Relaxed point defects in LiAl2CuS4 (I-4)

Each is one defect in a periodic cell, named by the atoms that it adds and removes. Nearby atoms may have rearranged, and its site needn't be the most stable one. Unless it was free, the lattice is the bulk crystal's, which may come from another functional.

Ni in place of one Cu atom (Al12Cu5Li6NiS24, charge +1, atomic moments summing to 1.8 μB), relaxed in r2SCAN:
48
Lattice="2.6981 -8.0944 -5.2041 2.6981 8.0944 -5.2041 8.0944 -2.6981 5.2041" pbc="T T T"
Al 5.394 -2.681 -7.774
S 4.121 -4.078 -6.55
S 6.663 -1.293 -6.519
S 4.121 1.331 -6.535
Al 5.353 -5.375 -5.186
Li 8.092 -2.679 -5.207
Al 5.35 -0.007 -5.21
Li 2.698 2.687 -5.178
Li 8.099 2.692 -5.192
S 4.073 -6.668 -3.879
S 6.72 -4.133 -3.905
S 12.131 -4.124 -3.878
S 4.068 -1.295 -3.886
S 9.464 -1.241 -3.89
S 6.651 1.292 -3.83
S 4.139 4.113 -3.825
Cu 5.399 -8.08 -2.595
Al 2.697 -5.395 -2.609
Al 8.087 -5.396 -2.611
Cu 5.399 -2.718 -2.608
Cu 10.786 -2.687 -2.614
Al 2.643 -0.071 -2.645
Al 8.095 -0.011 -2.577
Cu 10.79 2.691 -2.606
Ni 5.396 2.7 -2.448
S 9.363 -4.023 -1.35
S 3.897 1.349 -1.352
S 9.368 -9.398 -1.326
S 6.829 -6.768 -1.329
S 3.979 -4.037 -1.326
S 1.422 -1.41 -1.307
S 6.824 -1.395 -1.338
S 9.37 1.369 -1.324
S 6.898 4.047 -1.346
Al 8.101 -8.075 -0.007
Li 10.774 -5.411 -0.017
Al 2.743 -2.7 -0.013
Al 8.099 -2.714 -0.023
Li 5.403 -0.012 -0.017
Al 8.134 2.673 0.024
S 9.414 -6.828 1.33
S 6.79 -3.966 1.318
S 9.394 -1.45 1.323
S 4.014 -1.41 1.322
S 6.763 1.438 1.304
Al 5.45 -2.641 2.549
Cu 8.085 0.006 2.582
Li 8.098 -2.69 5.191

Ni in place of one Cu atom (Al12Cu5Li6NiS24, charge +3, atomic moments summing to 3.5 μB), loosely relaxed in r2SCAN:
48
Lattice="2.6981 -8.0944 -5.2041 2.6981 8.0944 -5.2041 8.0944 -2.6981 5.2041" pbc="T T T"
Li 5.398 0 -10.403
Al 5.351 -2.667 -7.792
S 4.113 -4.08 -6.544
S 6.662 -1.318 -6.543
S 4.134 1.322 -6.527
Al 5.407 -5.362 -5.199
Li 2.691 -2.703 -5.192
Li 8.083 -2.703 -5.201
Al 5.394 -0.014 -5.212
Al 10.791 -0.007 -5.198
S 4.089 -6.649 -3.886
S 12.081 -4.122 -3.884
S 4.085 -1.262 -3.863
S 9.474 -1.286 -3.871
S 6.743 1.229 -3.853
S 4.053 4.181 -3.869
S 6.717 -4.117 -3.849
Ni 5.389 2.703 -2.733
Cu 5.382 -8.086 -2.618
Al 2.703 -5.4 -2.603
Al 8.095 -5.396 -2.592
Cu 5.392 -2.693 -2.59
Cu 10.786 -2.696 -2.591
Al 2.715 0.017 -2.611
Al 8.134 -0.033 -2.57
Al 8.086 5.384 -2.613
S 6.787 3.968 -1.363
S 9.34 -9.435 -1.326
S 6.829 -6.793 -1.346
S 3.963 -4.018 -1.325
S 9.364 -4.015 -1.327
S 6.84 -1.393 -1.322
S 1.448 -1.349 -1.334
S 4.008 1.429 -1.348
S 9.374 1.389 -1.328
Li 5.414 -5.408 -0.014
Al 2.709 -2.669 -0.018
Al 8.099 -2.711 0.024
Li 5.407 -0.014 0.001
Li 10.782 -0.008 0.004
Al 8.077 2.673 0.007
S 9.414 -6.836 1.339
S 6.769 -3.986 1.345
S 4.016 -1.431 1.339
S 9.415 -1.428 1.346
S 6.761 1.42 1.344
Cu 8.111 -5.393 2.604
Cu 8.066 -0.01 2.605

Ni in place of one Cu atom (Al12Cu5Li6NiS24, atomic moments summing to 0.9 μB), relaxed in r2SCAN:
48
Lattice="2.6981 -8.0944 -5.2041 2.6981 8.0944 -5.2041 8.0944 -2.6981 5.2041" pbc="T T T"
Al 5.377 -2.665 -7.8
Al 5.395 2.7 -7.804
S 4.112 -4.061 -6.547
S 6.65 -1.292 -6.524
S 4.131 1.327 -6.52
Al 5.378 -5.384 -5.227
Li 8.094 -2.705 -5.242
Al 5.382 0.004 -5.179
Li 2.714 2.703 -5.161
Li 8.079 2.685 -5.176
Al 5.399 5.403 -5.192
S 4.074 -6.652 -3.886
S 6.708 -4.129 -3.901
S 12.099 -4.115 -3.892
S 4.058 -1.278 -3.878
S 9.474 -1.267 -3.896
S 6.697 1.253 -3.823
S 4.087 4.163 -3.827
Cu 5.395 -8.083 -2.599
Al 8.083 -5.392 -2.622
Cu 5.384 -2.715 -2.601
Cu 10.792 -2.684 -2.596
Al 2.674 -0.018 -2.609
Al 8.104 -0.022 -2.596
Ni 5.388 2.706 -2.593
Cu 10.783 2.689 -2.595
S 3.934 1.398 -1.375
S 6.845 4.012 -1.378
S 9.361 -9.397 -1.339
S 6.827 -6.763 -1.329
S 3.958 -4.025 -1.31
S 9.356 -4.022 -1.344
S 1.421 -1.39 -1.319
S 6.825 -1.397 -1.337
S 9.367 1.358 -1.315
Li 5.387 0.018 -0.051
Al 8.093 -8.088 -0.009
Li 10.773 -5.403 -0.008
Al 8.09 -2.711 -0.015
Al 8.098 2.702 -0.022
S 9.406 -6.835 1.33
S 6.78 -3.962 1.323
S 4.024 -1.411 1.316
S 9.396 -1.448 1.32
S 6.761 1.446 1.296
Al 5.409 -2.679 2.582
Cu 8.085 0.016 2.579
Li 8.088 -2.688 5.193

Ni in place of one Cu atom (Al24Cu11Li12NiS48, charge -1), relaxed in r2SCAN:
96
Lattice="-8.0944 -8.0944 -5.2041 8.0944 -8.0944 -5.2041 5.3963 -5.3963 10.4081" pbc="T T T"
S 1.383 -14.751 -9.083
Al 0.001 -13.491 -7.798
S -1.263 -14.872 -6.538
S 1.26 -12.107 -6.536
Al 0.018 -16.152 -5.169
Li -2.662 -13.486 -5.172
Li 2.659 -13.496 -5.173
Al -5.384 -10.79 -5.2
Al -0.018 -10.827 -5.165
Al 5.388 -10.795 -5.199
Li -2.692 -8.1 -5.204
Li 2.691 -8.099 -5.199
S 4.07 -17.442 -3.873
S 4.074 -12.057 -3.878
S -4.07 -9.534 -3.872
S 1.32 -9.537 -3.875
S 6.716 -9.53 -3.881
S -1.315 -6.65 -3.876
S 4.078 -6.657 -3.877
S 1.273 -14.873 -3.833
S -1.275 -12.107 -3.831
Al 2.662 -16.152 -2.625
Ni 0.002 -13.493 -2.597
Cu 5.388 -13.493 -2.601
Al -2.663 -10.826 -2.623
Al 2.662 -10.828 -2.579
Al 8.1 -10.781 -2.595
Cu -5.393 -8.097 -2.601
Cu 0.001 -8.099 -2.605
Cu 5.394 -8.098 -2.599
Al -2.699 -5.397 -2.598
Al 2.7 -5.393 -2.6
S -1.382 -14.766 -1.375
S 1.381 -12.219 -1.372
S 1.432 -17.566 -1.332
S 3.95 -14.808 -1.328
S -3.953 -12.171 -1.329
S 6.832 -12.171 -1.332
S -1.438 -9.411 -1.33
S 3.953 -9.419 -1.334
S 9.355 -9.403 -1.322
S -3.969 -6.765 -1.321
S 1.439 -6.779 -1.329
S -1.435 -4.012 -1.328
S 3.969 -4.026 -1.32
Al 2.693 -18.877 -0.005
Li -0.007 -16.152 -0.032
Li 5.386 -16.181 -0.005
Al -2.658 -13.507 -0.041
Al 2.66 -13.472 -0.034
Al 8.093 -13.487 -0.001
Li -5.388 -10.789 -0.008
Li 0.001 -10.829 -0.037
Li 5.394 -10.786 0.004
Al -2.705 -8.102 -0.005
Al 2.708 -8.099 0.003
Li 0.003 -5.397 0
S 4.018 -17.625 1.328
S 1.382 -14.755 1.334
S 6.775 -14.75 1.326
S -1.381 -12.23 1.333
S 4.01 -12.232 1.321
S 9.415 -12.227 1.327
S 1.373 -9.366 1.316
S 6.774 -9.347 1.324
S -1.382 -6.833 1.325
S 4.019 -6.834 1.328
S 1.38 -3.955 1.33
Cu 2.7 -16.188 2.608
Cu 8.092 -16.189 2.601
Al 0.005 -13.489 2.594
Al 5.38 -13.493 2.601
Al 10.803 -13.493 2.592
Cu -2.703 -10.789 2.596
Cu 2.703 -10.79 2.598
Cu 8.089 -10.787 2.597
Al 0.003 -8.098 2.591
Al 5.43 -8.061 2.622
Cu 2.706 -5.394 2.601
S -1.255 -14.872 3.877
S 4.141 -14.879 3.884
S 9.532 -14.866 3.872
S 1.266 -12.109 3.879
S 6.656 -12.114 3.871
S 12.053 -12.109 3.876
S -1.265 -9.468 3.874
S 4.14 -9.47 3.873
S 1.259 -6.713 3.871
Li -2.695 -13.49 5.2
Al 0 -10.79 5.2
Al 5.4 -10.783 5.198
Li 2.708 -8.088 5.199
S 1.323 -9.528 6.527
S 6.725 -9.523 6.526
S 4.09 -6.652 6.524
Cu 5.4 -8.091 7.802
